Relaxed structures from a DFT study of gaseous WCl4; name: tungsten tetrachloride

They can include metastable forms and fragments. An ion may have rearranged or come apart. Learned potentials proposed many of the starting structures.

The cation of WCl4 (4 Cl and 1 W atoms, charge +1, doublet), relaxed in ωB97X-D3(BJ):
5
pbc="F F F"
W 0 0 0
Cl 1.206 -0.611 -1.705
Cl 0.928 1.453 1.328
Cl -0.351 -1.791 1.185
Cl -1.783 0.949 -0.809

The anion of WCl4 (4 Cl and 1 W atoms, charge -1, quartet), relaxed in ωB97X-D3(BJ):
5
pbc="F F F"
W 0.001 0 0.001
Cl 0.594 -2.235 -0.379
Cl 0.225 0.443 -2.289
Cl 1.176 1.338 1.526
Cl -1.995 0.454 1.141
